Relaxed structures from a DFT study of interstitial O in a stack of monoclinic ZrO2(010) between TiN(001) electrodes

They can include metastable forms and reference structures, such as a clean host or a free molecule. Learned potentials proposed many of the starting structures, and made any amorphous part.

A periodic cell (N60O113Ti60Zr56), relaxed in r2SCAN:
289
Lattice="10.6607 0 0 3.6445 10.1684 0 0.1102 0.0105 29.9772" pbc="T T T"
Ti 9.639 1.491 0.03
Ti 5.567 2.393 0.008
Ti 1.401 3.226 0.003
Ti 3.777 4.883 0.041
Ti 10.288 5.769 0.04
Ti 4.467 9.064 0.003
Ti 3.118 0.64 0.055
N 7.591 1.927 0.054
N 5.849 4.445 0.062
N 12.354 5.286 0.053
Ti 6.158 6.552 0.07
Ti 12.675 7.312 0.074
N 10.617 7.827 0.074
Ti 8.531 8.213 0.075
N 6.462 8.692 0.067
Ti 10.877 9.965 0.083
Ti 5.217 0.204 2.107
N 3.136 0.642 2.089
Ti 1.067 1.052 2.095
N 9.662 1.481 2.1
Ti 7.601 1.931 2.133
N 5.522 2.328 2.098
Ti 3.446 2.773 2.105
N 1.38 3.171 2.083
Ti 9.974 3.587 2.064
N 7.917 4.025 2.085
Ti 5.86 4.426 2.137
N 3.773 4.867 2.11
Ti 12.348 5.283 2.133
N 10.29 5.707 2.116
Ti 8.225 6.135 2.141
N 6.157 6.56 2.122
Ti 4.089 6.977 2.132
N 12.681 7.401 2.124
Ti 10.619 7.816 2.141
N 8.54 8.254 2.132
Ti 6.46 8.692 2.136
N 4.397 9.104 2.086
Ti 12.984 9.533 2.057
N 10.925 9.953 2.137
N 5.207 0.204 4.212
Ti 3.134 0.63 4.188
N 1.069 1.05 4.202
Ti 9.666 1.472 4.21
N 7.594 1.897 4.228
Ti 5.523 2.321 4.216
N 3.455 2.743 4.2
Ti 1.373 3.17 4.22
N 9.978 3.588 4.227
Ti 7.926 4.003 4.239
N 5.843 4.433 4.228
Ti 3.766 4.858 4.216
N 12.363 5.283 4.239
Ti 10.298 5.696 4.232
N 8.227 6.127 4.225
Ti 6.16 6.549 4.216
N 4.088 6.981 4.211
Ti 12.673 7.411 4.227
N 10.609 7.826 4.249
Ti 8.547 8.255 4.228
N 6.47 8.678 4.223
Ti 4.387 9.114 4.218
N 12.995 9.523 4.226
Ti 10.941 9.942 4.236
Ti 5.199 0.209 6.301
N 3.137 0.619 6.321
Ti 1.071 1.056 6.309
N 9.663 1.466 6.345
Ti 7.588 1.865 6.323
N 5.525 2.308 6.345
Ti 3.46 2.717 6.29
N 1.388 3.163 6.329
N 7.91 3.995 6.327
Ti 5.842 4.432 6.341
N 3.776 4.855 6.302
N 10.296 5.699 6.341
Ti 8.236 6.115 6.309
N 6.161 6.554 6.313
Ti 4.085 6.989 6.284
N 12.681 7.403 6.335
N 8.537 8.245 6.333
Ti 6.478 8.671 6.314
N 4.406 9.103 6.319
N 10.923 9.936 6.334
Ti 9.974 3.583 6.402
Ti 12.372 5.285 6.371
Ti 10.603 7.819 6.377
Ti 13.002 9.519 6.388
Ti 3.816 4.858 8.345
N 5.2 0.188 8.4
Ti 3.157 0.639 8.44
N 1.068 1.069 8.423
Ti 9.657 1.461 8.411
Ti 5.479 2.25 8.43
N 3.458 2.725 8.386
Ti 1.46 3.097 8.38
Ti 7.877 3.962 8.368
Ti 10.229 5.684 8.391
N 8.234 6.102 8.382
Ti 6.165 6.576 8.374
N 4.101 6.985 8.361
Ti 12.769 7.423 8.387
Ti 8.473 8.27 8.381
Ti 4.469 9.082 8.373
Ti 10.864 9.976 8.376
N 7.572 1.846 8.475
N 5.85 4.424 8.468
N 12.389 5.295 8.502
N 10.59 7.807 8.512
N 6.476 8.662 8.507
N 9.963 3.576 8.592
N 13.029 9.52 8.568
O 3.035 0.497 10.419
O 3.867 4.851 10.414
O 6.226 6.553 10.411
O 4.493 9.104 10.45
O 1.351 3.274 10.472
O 7.814 3.724 10.533
O 11.038 9.796 10.462
O 5.579 2.413 10.601
O 12.608 7.477 10.631
O 8.434 8.235 10.559
O 9.478 1.486 10.671
Zr 5.857 4.584 10.686
Zr 2.002 5.361 10.694
O 10.456 5.642 10.666
Zr 10.351 7.796 10.679
Zr 9.803 3.648 10.813
Zr 13.249 9.505 10.838
Zr 6.43 8.513 11.004
Zr 7.199 1.528 11.263
Zr 1.778 1.519 11.513
O 10.8 3.062 12.645
O 0.531 0.363 12.681
O 5.494 4.723 12.733
O 12.308 9.915 12.72
O 6.036 0.498 12.767
O 8.35 5.139 12.847
O 2.418 5.281 12.78
O 5.343 7.566 12.757
O 10.576 7.617 12.771
O 6.825 9.75 12.756
O 2.819 2.354 12.988
O 7.98 2.438 13.002
Zr 9.726 1.402 13.692
Zr 4.162 6.093 13.715
Zr 4.413 1.157 13.755
Zr 9.457 6.316 13.932
Zr 1.485 3.829 14.105
Zr 6.961 4.084 14.053
Zr 10.851 9.284 14.076
Zr 5.506 9.066 14.187
O 4.983 2.853 14.707
O 9.07 8.11 14.746
O 3.802 7.885 14.754
O 10.338 2.787 15.089
O 10.842 5.317 15.05
O 8.664 0.336 15.233
O 5.465 5.344 15.23
O 0.681 0.215 15.34
O 3.355 0.254 15.272
O 2.842 5.225 15.26
O 5.997 0.298 15.38
O 8.121 5.374 15.365
O 2.264 2.8 15.615
O 11.806 7.987 15.556
O 7.498 2.91 15.689
O 6.496 7.966 15.654
Zr 4.04 3.831 16.273
Zr 13.576 9.04 16.256
Zr 9.259 3.845 16.415
Zr 8.265 9.068 16.37
Zr 11.975 6.242 16.716
Zr 2.009 1.104 16.802
Zr 7.346 1.148 16.81
Zr 6.606 6.227 16.785
O 2.98 7.299 17.397
O 3.836 2.153 17.462
O 8.319 7.317 17.451
O 9.084 2.192 17.567
O 10.515 4.868 17.738
O 5.172 4.814 17.792
O 4.235 9.874 17.832
O 2.503 4.823 17.9
O 6.896 9.911 17.935
O 9.574 9.905 17.879
O 12.24 9.904 17.907
O 7.836 4.835 17.951
O 1.102 2.214 18.212
O 11.001 7.283 18.245
O 6.447 2.221 18.276
O 5.639 7.257 18.285
Zr 3.893 6.18 18.902
Zr 9.259 6.214 18.931
Zr 4.733 1.129 18.994
Zr 10.062 1.078 18.979
Zr 6.532 3.946 19.4
Zr 11.87 3.928 19.368
Zr 5.653 8.994 19.389
Zr 10.984 9.019 19.404
O 10.118 2.843 20.064
O 4.779 2.871 20.076
O 3.891 7.919 20.058
O 9.24 7.934 20.093
O 2.611 5.333 20.438
O 7.966 5.333 20.443
O 0.819 0.226 20.457
O 3.478 0.218 20.504
O 6.138 0.236 20.528
O 8.795 0.213 20.515
O 5.277 5.329 20.493
O 10.621 5.31 20.454
O 2.134 2.822 20.801
O 7.424 2.843 20.88
O 11.856 7.937 20.911
O 6.602 7.954 20.89
Zr 3.821 3.928 21.528
Zr 9.18 3.887 21.528
Zr 13.655 8.943 21.538
Zr 8.338 8.993 21.579
Zr 2.091 1.07 22.003
Zr 6.571 6.194 21.978
Zr 11.863 6.168 22.003
Zr 7.406 1.161 22.09
O 3.777 2.237 22.683
O 9.127 2.2 22.723
O 2.861 7.281 22.712
O 8.27 7.316 22.817
O 4.243 9.873 22.926
O 7.762 4.782 23.047
O 10.463 4.751 22.986
O 9.557 10 23.016
O 2.452 4.746 23.095
O 5.123 4.772 23.053
O 1.042 2.219 23.315
O 5.498 7.249 23.333
O 6.922 10.001 23.359
O 10.886 7.23 23.495
O 12.167 10.009 23.453
O 6.469 2.27 23.581
Zr 10.208 1.062 24.12
Zr 9.216 5.963 24.129
Zr 4.755 1.319 24.221
Zr 3.821 6.146 24.16
Zr 10.62 8.957 24.563
Zr 11.99 3.752 24.676
Zr 6.342 4.162 24.679
Zr 5.741 8.744 24.677
O 0.972 0.165 25.468
O 7.853 5.29 25.526
O 4.032 7.727 25.491
O 10.377 2.458 25.619
O 5.051 2.823 25.582
O 5.112 5.439 25.639
O 2.324 5.558 25.555
O 9.257 10.171 25.619
O 2.552 2.474 25.678
O 10.567 4.89 25.657
O 9.684 7.332 25.705
O 6.939 7.941 25.907
O 11.999 8.667 25.969
Zr 11.543 6.616 26.542
Zr 8.079 6.56 27.237
Zr 1.282 1.047 27.257
Zr 3.77 3.021 27.347
Zr 4.413 6.789 27.297
Zr 9.996 3.639 27.477
Zr 5.381 0.133 27.713
O 3.268 0.853 27.783
Zr 12.914 9.468 27.781
O 9.913 1.384 27.88
O 1.461 3.102 27.892
O 8.176 4.243 27.892
O 10.326 5.791 27.949
O 12.974 7.319 27.917
O 4.396 9.166 27.892
O 5.515 2.208 28.006
O 3.865 4.92 27.964
O 6.25 6.546 28.037
O 8.657 8.319 28.048
O 10.999 10.07 28.009
N 10.085 3.609 29.834
N 1.193 1.051 29.913
N 3.56 2.796 29.901
Ti 7.986 4.064 29.912
N 4.212 6.993 29.922
N 13.08 9.516 29.919
N 5.298 0.217 29.953
N 8.326 6.172 29.95

A periodic cell (N60O113Ti60Zr56), relaxed in r2SCAN:
289
Lattice="10.6607 0 0 3.6445 10.1684 0 0.1102 0.0105 29.9772" pbc="T T T"
Ti 9.637 1.495 0.032
Ti 5.566 2.397 0.01
Ti 1.399 3.231 0.004
Ti 3.776 4.888 0.042
Ti 10.286 5.772 0.042
Ti 4.466 9.067 0.005
Ti 3.117 0.644 0.057
N 7.59 1.931 0.056
N 5.847 4.449 0.063
N 12.353 5.29 0.054
Ti 6.156 6.556 0.072
Ti 12.673 7.315 0.075
N 10.616 7.832 0.076
Ti 8.529 8.216 0.076
N 6.46 8.696 0.069
Ti 10.876 9.97 0.085
Ti 5.216 0.208 2.109
N 3.135 0.646 2.091
Ti 1.066 1.056 2.096
N 9.66 1.485 2.101
Ti 7.599 1.935 2.135
N 5.521 2.332 2.1
Ti 3.444 2.777 2.106
N 1.378 3.174 2.085
Ti 9.973 3.591 2.066
N 7.915 4.029 2.087
Ti 5.858 4.43 2.139
N 3.771 4.872 2.112
Ti 12.347 5.287 2.135
N 10.288 5.712 2.118
Ti 8.223 6.139 2.142
N 6.156 6.564 2.123
Ti 4.088 6.981 2.134
N 12.68 7.405 2.126
Ti 10.618 7.82 2.143
N 8.538 8.258 2.134
Ti 6.458 8.696 2.138
N 4.396 9.108 2.087
Ti 12.982 9.538 2.059
N 10.923 9.957 2.139
N 5.205 0.209 4.214
Ti 3.132 0.635 4.189
N 1.067 1.054 4.203
Ti 9.665 1.476 4.211
N 7.593 1.901 4.229
Ti 5.521 2.325 4.218
N 3.454 2.747 4.202
Ti 1.371 3.174 4.221
N 9.977 3.592 4.228
Ti 7.925 4.007 4.24
N 5.842 4.437 4.229
Ti 3.764 4.862 4.218
N 12.361 5.287 4.24
Ti 10.296 5.7 4.234
N 8.225 6.131 4.226
Ti 6.158 6.553 4.217
N 4.087 6.986 4.213
Ti 12.672 7.415 4.228
Ti 8.545 8.259 4.229
N 6.469 8.682 4.224
Ti 4.385 9.117 4.219
N 12.993 9.528 4.227
Ti 10.939 9.945 4.237
N 10.608 7.83 4.251
Ti 5.198 0.213 6.302
N 3.135 0.623 6.322
Ti 1.069 1.06 6.311
N 9.661 1.47 6.346
Ti 7.586 1.87 6.324
N 5.524 2.313 6.346
Ti 3.458 2.721 6.291
N 1.386 3.167 6.33
N 7.908 3.999 6.329
Ti 5.841 4.436 6.342
N 3.774 4.86 6.304
N 10.294 5.703 6.342
Ti 8.234 6.119 6.31
N 6.159 6.559 6.314
Ti 4.084 6.993 6.285
N 12.68 7.407 6.336
N 8.535 8.249 6.334
Ti 6.476 8.675 6.315
N 4.405 9.107 6.321
N 10.921 9.94 6.335
Ti 9.972 3.588 6.403
Ti 12.37 5.289 6.372
Ti 10.601 7.823 6.378
Ti 13.001 9.523 6.39
Ti 3.814 4.863 8.346
N 5.199 0.192 8.401
Ti 3.155 0.643 8.442
N 1.067 1.073 8.424
Ti 9.655 1.465 8.412
Ti 5.478 2.255 8.431
N 3.457 2.729 8.387
Ti 1.458 3.101 8.381
Ti 7.875 3.967 8.37
Ti 10.228 5.689 8.393
N 8.233 6.106 8.383
Ti 6.164 6.58 8.376
N 4.099 6.989 8.361
Ti 12.767 7.428 8.388
Ti 8.472 8.274 8.382
Ti 4.467 9.086 8.374
Ti 10.863 9.98 8.377
N 7.57 1.85 8.476
N 5.849 4.429 8.469
N 12.387 5.299 8.503
N 10.589 7.811 8.513
N 6.474 8.667 8.508
N 9.961 3.581 8.593
N 13.028 9.524 8.569
O 3.034 0.502 10.421
O 3.865 4.855 10.416
O 6.223 6.558 10.412
O 1.351 3.278 10.473
O 7.812 3.728 10.536
O 4.492 9.107 10.45
O 11.037 9.801 10.464
O 5.577 2.417 10.603
O 12.607 7.482 10.633
O 8.432 8.24 10.56
O 9.476 1.49 10.671
Zr 5.855 4.588 10.687
Zr 2.001 5.366 10.695
O 10.454 5.646 10.667
Zr 10.349 7.8 10.681
Zr 9.802 3.652 10.812
Zr 13.248 9.509 10.841
Zr 6.428 8.518 11.005
Zr 7.197 1.533 11.264
Zr 1.777 1.524 11.515
O 10.798 3.067 12.646
O 0.528 0.367 12.68
O 5.493 4.728 12.734
O 12.306 9.92 12.722
O 6.034 0.502 12.769
O 2.417 5.286 12.781
O 5.341 7.57 12.758
O 10.575 7.621 12.772
O 6.822 9.755 12.758
O 8.346 5.147 12.85
O 2.816 2.358 12.991
O 7.977 2.443 13.004
Zr 9.724 1.407 13.692
Zr 4.161 6.097 13.717
Zr 4.411 1.161 13.757
Zr 9.455 6.322 13.935
Zr 1.483 3.834 14.107
Zr 6.959 4.088 14.055
Zr 10.849 9.29 14.077
Zr 5.505 9.07 14.189
O 4.981 2.858 14.708
O 9.067 8.115 14.747
O 3.8 7.89 14.755
O 10.335 2.792 15.09
O 10.84 5.321 15.053
O 8.662 0.341 15.235
O 5.463 5.349 15.232
O 0.679 0.22 15.341
O 3.353 0.259 15.274
O 2.839 5.23 15.262
O 5.995 0.303 15.381
O 8.119 5.379 15.368
O 2.261 2.806 15.617
O 11.803 7.991 15.557
O 7.496 2.915 15.692
O 6.494 7.971 15.656
Zr 4.038 3.836 16.275
Zr 13.574 9.045 16.258
Zr 9.258 3.85 16.417
Zr 8.263 9.074 16.373
Zr 11.973 6.247 16.718
Zr 2.007 1.109 16.803
Zr 7.344 1.154 16.812
Zr 6.604 6.231 16.787
O 2.978 7.304 17.398
O 3.836 2.157 17.462
O 8.318 7.322 17.453
O 9.084 2.196 17.568
O 10.514 4.873 17.741
O 5.171 4.819 17.794
O 4.234 9.879 17.833
O 2.501 4.827 17.901
O 6.895 9.916 17.937
O 9.572 9.91 17.881
O 12.238 9.908 17.909
O 7.835 4.84 17.953
O 1.101 2.219 18.215
O 11 7.288 18.247
O 6.447 2.225 18.279
O 5.638 7.261 18.286
Zr 3.891 6.185 18.904
Zr 9.258 6.219 18.933
Zr 4.731 1.135 18.996
Zr 10.061 1.083 18.981
Zr 11.868 3.933 19.37
Zr 6.531 3.951 19.402
Zr 5.652 8.999 19.391
Zr 10.982 9.024 19.406
O 10.116 2.848 20.065
O 4.776 2.877 20.077
O 3.889 7.924 20.06
O 9.239 7.939 20.095
O 2.61 5.338 20.439
O 7.964 5.338 20.445
O 0.818 0.231 20.459
O 3.476 0.223 20.506
O 6.136 0.241 20.531
O 8.794 0.218 20.517
O 5.276 5.334 20.496
O 10.619 5.315 20.456
O 2.132 2.827 20.804
O 7.421 2.848 20.883
O 11.854 7.942 20.913
O 6.6 7.959 20.892
Zr 3.82 3.933 21.529
Zr 9.178 3.891 21.53
Zr 13.653 8.947 21.539
Zr 8.337 8.999 21.581
Zr 2.089 1.075 22.005
Zr 6.569 6.199 21.98
Zr 11.861 6.173 22.005
Zr 7.403 1.166 22.093
O 3.776 2.242 22.684
O 9.125 2.205 22.726
O 2.859 7.286 22.714
O 8.268 7.321 22.82
O 4.24 9.878 22.928
O 7.761 4.787 23.05
O 10.461 4.756 22.988
O 9.554 10.006 23.019
O 2.451 4.751 23.097
O 5.122 4.777 23.055
O 1.04 2.224 23.317
O 5.495 7.255 23.334
O 6.92 10.007 23.361
O 10.884 7.235 23.497
O 12.164 10.014 23.457
O 6.467 2.275 23.584
Zr 10.207 1.067 24.123
Zr 9.215 5.968 24.131
Zr 4.752 1.325 24.225
Zr 3.82 6.152 24.161
Zr 10.617 8.962 24.566
Zr 11.989 3.756 24.679
Zr 6.341 4.168 24.682
Zr 5.739 8.749 24.68
O 0.972 0.17 25.471
O 7.852 5.295 25.53
O 4.029 7.732 25.493
O 10.376 2.463 25.62
O 5.05 2.83 25.585
O 5.111 5.446 25.64
O 2.322 5.562 25.556
O 9.254 10.176 25.621
O 2.552 2.478 25.679
O 10.566 4.895 25.659
O 9.682 7.337 25.707
O 6.937 7.946 25.91
O 11.997 8.671 25.971
Zr 11.542 6.621 26.544
Zr 8.079 6.563 27.241
Zr 1.281 1.05 27.261
Zr 4.412 6.795 27.299
Zr 3.768 3.025 27.35
Zr 9.994 3.642 27.477
Zr 5.379 0.137 27.716
O 3.266 0.856 27.785
Zr 12.912 9.472 27.783
O 9.911 1.388 27.881
O 1.46 3.106 27.893
O 8.175 4.244 27.894
O 12.972 7.323 27.918
O 4.395 9.169 27.894
O 5.514 2.211 28.008
O 3.864 4.925 27.964
O 10.323 5.795 27.95
O 6.25 6.548 28.039
O 10.997 10.074 28.011
O 8.656 8.323 28.05
N 10.084 3.613 29.836
N 1.192 1.054 29.914
N 3.558 2.8 29.901
Ti 7.986 4.067 29.915
N 4.211 6.997 29.924
N 13.078 9.52 29.92
N 5.297 0.221 29.954
N 8.324 6.176 29.951

A periodic cell (N60O113Ti60Zr56), relaxed in r2SCAN:
289
Lattice="10.6607 0 0 3.6445 10.1684 0 0.1102 0.0105 29.9772" pbc="T T T"
Ti 9.64 1.494 0.032
Ti 5.569 2.396 0.009
Ti 1.402 3.229 0.004
Ti 3.779 4.887 0.042
Ti 10.289 5.772 0.042
Ti 4.468 9.068 0.005
Ti 3.12 0.643 0.057
N 7.593 1.931 0.056
N 5.85 4.449 0.063
N 12.355 5.29 0.054
Ti 6.159 6.556 0.072
Ti 12.676 7.315 0.075
N 10.618 7.831 0.076
Ti 8.532 8.216 0.076
N 6.463 8.696 0.068
Ti 10.878 9.968 0.085
Ti 5.218 0.208 2.109
N 3.137 0.645 2.091
Ti 1.068 1.055 2.096
N 9.663 1.484 2.101
Ti 7.602 1.935 2.134
N 5.524 2.332 2.099
Ti 3.447 2.776 2.106
N 1.381 3.174 2.084
Ti 9.975 3.591 2.065
N 7.918 4.028 2.087
Ti 5.861 4.43 2.139
N 3.774 4.871 2.111
Ti 12.35 5.286 2.135
N 10.291 5.711 2.118
Ti 8.226 6.139 2.143
N 6.158 6.563 2.123
Ti 4.091 6.98 2.133
N 12.682 7.405 2.126
Ti 10.62 7.819 2.143
N 8.541 8.257 2.134
Ti 6.461 8.695 2.138
N 4.399 9.108 2.087
Ti 12.985 9.537 2.059
N 10.926 9.956 2.138
N 5.208 0.208 4.214
Ti 3.135 0.634 4.189
N 1.07 1.054 4.202
Ti 9.668 1.475 4.211
N 7.595 1.9 4.229
Ti 5.524 2.324 4.218
N 3.457 2.747 4.201
Ti 1.374 3.173 4.221
N 9.979 3.592 4.228
Ti 7.927 4.006 4.241
N 5.845 4.436 4.229
Ti 3.767 4.861 4.218
N 12.364 5.286 4.24
Ti 10.299 5.699 4.234
N 8.228 6.131 4.226
Ti 6.161 6.552 4.217
N 4.09 6.985 4.213
Ti 12.675 7.414 4.228
Ti 8.548 8.258 4.229
N 6.471 8.681 4.224
Ti 4.388 9.117 4.219
N 12.996 9.527 4.227
Ti 10.942 9.945 4.237
N 10.611 7.83 4.251
Ti 5.2 0.212 6.302
N 3.138 0.622 6.322
Ti 1.072 1.06 6.31
N 9.664 1.469 6.346
Ti 7.589 1.869 6.324
N 5.527 2.312 6.346
Ti 3.461 2.72 6.291
N 1.389 3.166 6.33
N 7.911 3.998 6.328
Ti 5.844 4.435 6.342
N 3.777 4.859 6.304
N 10.297 5.703 6.342
Ti 8.237 6.118 6.31
N 6.162 6.558 6.314
Ti 4.086 6.992 6.285
N 12.682 7.407 6.336
N 8.538 8.248 6.334
Ti 6.479 8.674 6.315
N 4.407 9.107 6.32
N 10.924 9.94 6.335
Ti 9.975 3.587 6.403
Ti 12.373 5.288 6.372
Ti 10.604 7.823 6.378
Ti 13.003 9.522 6.389
Ti 3.817 4.862 8.346
N 5.201 0.192 8.401
Ti 3.158 0.643 8.441
N 1.07 1.072 8.423
Ti 9.658 1.464 8.411
Ti 5.481 2.254 8.431
N 3.46 2.728 8.387
Ti 1.462 3.1 8.38
Ti 7.878 3.966 8.37
Ti 10.23 5.688 8.393
N 8.236 6.106 8.383
Ti 6.166 6.58 8.376
N 4.102 6.989 8.361
Ti 12.77 7.427 8.388
Ti 8.475 8.273 8.382
Ti 4.47 9.086 8.374
Ti 10.865 9.98 8.377
N 7.573 1.849 8.476
N 5.852 4.428 8.47
N 12.39 5.299 8.503
N 10.591 7.811 8.513
N 6.477 8.666 8.508
N 9.964 3.579 8.591
N 13.031 9.523 8.569
O 3.036 0.501 10.42
O 3.868 4.854 10.415
O 6.226 6.557 10.412
O 1.354 3.277 10.473
O 7.816 3.729 10.535
O 4.494 9.106 10.45
O 11.039 9.8 10.464
O 5.58 2.417 10.603
O 12.609 7.481 10.632
O 8.434 8.239 10.56
O 9.478 1.49 10.672
Zr 5.858 4.588 10.688
Zr 2.003 5.365 10.694
O 10.457 5.645 10.668
Zr 10.352 7.799 10.68
Zr 9.807 3.65 10.808
Zr 13.25 9.509 10.839
Zr 6.431 8.517 11.005
Zr 7.2 1.532 11.264
Zr 1.782 1.524 11.516
O 10.801 3.068 12.646
O 0.532 0.369 12.682
O 5.492 4.727 12.734
O 12.309 9.92 12.721
O 6.037 0.503 12.769
O 2.418 5.287 12.781
O 5.344 7.571 12.758
O 10.576 7.622 12.772
O 6.825 9.757 12.758
O 8.342 5.151 12.851
O 2.821 2.36 12.991
O 7.98 2.444 13.004
Zr 9.726 1.409 13.691
Zr 4.162 6.098 13.716
Zr 4.415 1.163 13.757
Zr 9.455 6.322 13.933
Zr 1.485 3.834 14.107
Zr 6.959 4.09 14.055
Zr 10.852 9.29 14.077
Zr 5.507 9.071 14.189
O 4.984 2.859 14.71
O 9.07 8.115 14.748
O 3.802 7.891 14.755
O 10.338 2.792 15.09
O 10.842 5.322 15.051
O 8.665 0.342 15.234
O 5.466 5.35 15.231
O 0.683 0.22 15.342
O 3.356 0.26 15.274
O 2.842 5.23 15.262
O 5.998 0.303 15.381
O 8.121 5.379 15.369
O 2.264 2.806 15.617
O 11.806 7.992 15.557
O 7.499 2.916 15.691
O 6.497 7.972 15.656
Zr 4.04 3.837 16.275
Zr 13.576 9.046 16.257
Zr 9.26 3.85 16.416
Zr 8.266 9.074 16.372
Zr 11.975 6.248 16.717
Zr 2.01 1.109 16.803
Zr 7.347 1.154 16.812
Zr 6.606 6.232 16.787
O 2.98 7.304 17.398
O 3.837 2.159 17.463
O 8.32 7.323 17.453
O 9.085 2.197 17.568
O 10.515 4.874 17.74
O 5.173 4.82 17.794
O 4.236 9.88 17.834
O 2.503 4.828 17.901
O 6.897 9.917 17.937
O 9.574 9.91 17.881
O 12.241 9.909 17.909
O 7.837 4.841 17.953
O 1.103 2.22 18.214
O 11.002 7.288 18.247
O 6.448 2.226 18.278
O 5.64 7.262 18.286
Zr 3.893 6.186 18.904
Zr 9.26 6.219 18.933
Zr 4.733 1.135 18.996
Zr 10.063 1.084 18.981
Zr 11.871 3.934 19.37
Zr 6.533 3.952 19.402
Zr 5.654 9 19.391
Zr 10.985 9.024 19.406
O 10.118 2.848 20.066
O 4.779 2.877 20.078
O 3.891 7.925 20.06
O 9.241 7.939 20.095
O 2.612 5.339 20.439
O 7.967 5.338 20.445
O 0.82 0.231 20.459
O 3.478 0.224 20.506
O 6.138 0.242 20.53
O 8.796 0.218 20.517
O 5.278 5.334 20.495
O 10.622 5.316 20.456
O 2.134 2.828 20.803
O 7.424 2.848 20.882
O 11.856 7.943 20.913
O 6.602 7.959 20.891
Zr 3.822 3.934 21.53
Zr 9.18 3.892 21.53
Zr 13.655 8.948 21.54
Zr 8.339 8.999 21.581
Zr 2.091 1.075 22.005
Zr 6.572 6.2 21.981
Zr 11.863 6.174 22.005
Zr 7.406 1.166 22.093
O 3.778 2.243 22.685
O 9.127 2.206 22.726
O 2.861 7.287 22.714
O 8.271 7.322 22.819
O 4.243 9.879 22.928
O 7.763 4.787 23.049
O 10.463 4.756 22.988
O 9.557 10.006 23.018
O 2.453 4.752 23.097
O 5.124 4.777 23.055
O 1.043 2.225 23.317
O 5.498 7.255 23.335
O 6.922 10.007 23.361
O 10.886 7.236 23.497
O 12.167 10.015 23.456
O 6.47 2.275 23.583
Zr 10.209 1.068 24.123
Zr 9.217 5.969 24.131
Zr 4.755 1.325 24.225
Zr 3.822 6.152 24.161
Zr 10.62 8.963 24.566
Zr 11.991 3.757 24.679
Zr 6.343 4.168 24.682
Zr 5.742 8.749 24.681
O 0.973 0.17 25.471
O 7.854 5.295 25.529
O 4.031 7.732 25.493
O 5.613 0.008 25.621
O 10.379 2.464 25.621
O 5.053 2.83 25.585
O 5.113 5.445 25.64
O 2.325 5.563 25.557
O 2.554 2.478 25.679
O 10.568 4.895 25.659
O 9.686 7.337 25.707
O 6.94 7.946 25.91
O 12 8.671 25.971
Zr 11.544 6.621 26.544
Zr 8.082 6.562 27.241
Zr 1.283 1.05 27.261
Zr 4.415 6.794 27.299
Zr 3.771 3.024 27.35
Zr 9.998 3.642 27.478
Zr 5.381 0.137 27.716
O 3.269 0.856 27.785
Zr 12.915 9.472 27.783
O 9.914 1.388 27.881
O 1.462 3.106 27.893
O 8.178 4.246 27.894
O 12.975 7.323 27.919
O 4.398 9.17 27.894
O 5.516 2.211 28.008
O 3.866 4.924 27.965
O 10.327 5.795 27.95
O 6.252 6.548 28.039
O 11 10.073 28.011
O 8.659 8.322 28.05
N 10.086 3.613 29.836
N 1.195 1.054 29.914
N 3.561 2.799 29.901
Ti 7.988 4.068 29.915
N 4.214 6.997 29.923
N 13.081 9.52 29.92
N 5.299 0.22 29.954
N 8.327 6.175 29.951
